Relaxed point defects in Li3BiTe3 (R-3)

Each is one defect in a periodic cell, named by the atoms that it adds and removes. Nearby atoms may have rearranged, and its site needn't be the most stable one. Unless it was free, the lattice is the bulk crystal's, which may come from another functional.

One Te vacancy (Bi10Li30Te29), relaxed in r2SCAN+rVV10:
69
Lattice="0 -9.222 -7.2617 11.9797 -16.1385 -7.2617 -3.9932 -20.7495 0" pbc="T T T"
Li 10.494 -27.454 -13.71
Li 6.674 -43.849 -13.59
Te 5.23 -41.535 -12.705
Te 9.181 -34.566 -12.687
Te 9.255 -25.269 -12.65
Bi 8.388 -32.083 -11.008
Bi 4.077 -29.954 -10.907
Li 11.688 -20.767 -10.861
Bi 7.853 -36.858 -10.776
Bi 7.927 -23.002 -10.837
Bi 7.911 -18.469 -10.843
Te 10.545 -18.407 -9.183
Te 6.761 -34.583 -9.086
Te 6.68 -30.102 -9.135
Te 10.602 -23.072 -9.126
Te 2.52 -32.128 -9.02
Te 2.907 -27.61 -9.008
Te 6.511 -25.119 -9.025
Te 2.63 -23.241 -8.953
Te 6.99 -20.683 -8.984
Te 2.412 -18.332 -9.008
Te 6.508 -16.408 -9.009
Li 5.244 -32.368 -8.349
Li 5.601 -27.694 -8.262
Li 1.381 -20.882 -8.332
Li 5.065 -18.73 -8.298
Li 9.212 -15.953 -8.259
Li 1.261 -29.747 -8.243
Li 1.265 -25.481 -8.185
Li 9.181 -25.413 -8.24
Li 5.229 -22.75 -8.212
Li 5.485 -13.877 -8.242
Li 9.279 -29.859 -8.101
Li 1.277 -15.974 -8.149
Li 6.639 -30.059 -6.333
Li 6.765 -20.491 -6.254
Li -1.289 -16.357 -6.341
Li 2.483 -32.215 -6.227
Li 2.784 -27.544 -6.192
Li 6.493 -25.256 -6.164
Li 2.874 -23.339 -6.168
Li -1.22 -20.654 -6.176
Li 2.321 -18.438 -6.166
Li 6.592 -16.318 -6.166
Li 2.57 -9.475 -6.157
Li -1.511 -25.316 -6.136
Li 2.708 -13.687 -6.147
Te 5.026 -18.493 -5.475
Te 1.315 -29.799 -5.404
Te -2.656 -27.75 -5.357
Te 5.442 -27.749 -5.43
Te 5.551 -22.768 -5.415
Te 1.475 -21.015 -5.443
Te 5.406 -13.919 -5.408
Te 0.95 -11.664 -5.387
Te 1.126 -25.428 -5.348
Te -2.687 -22.972 -5.326
Te 1.266 -15.955 -5.34
Bi -0.515 -14.062 -3.768
Bi 0.003 -23.017 -3.552
Bi 3.934 -6.932 -3.589
Bi 3.922 -16.022 -3.456
Bi -0.139 -9.273 -3.504
Te -1.304 -11.498 -1.76
Te 2.753 -4.583 -1.766
Te -1.415 -20.923 -1.742
Te -1.42 -16.082 -1.692
Li -2.618 -18.543 -0.93
Li 1.194 -2.399 -0.893
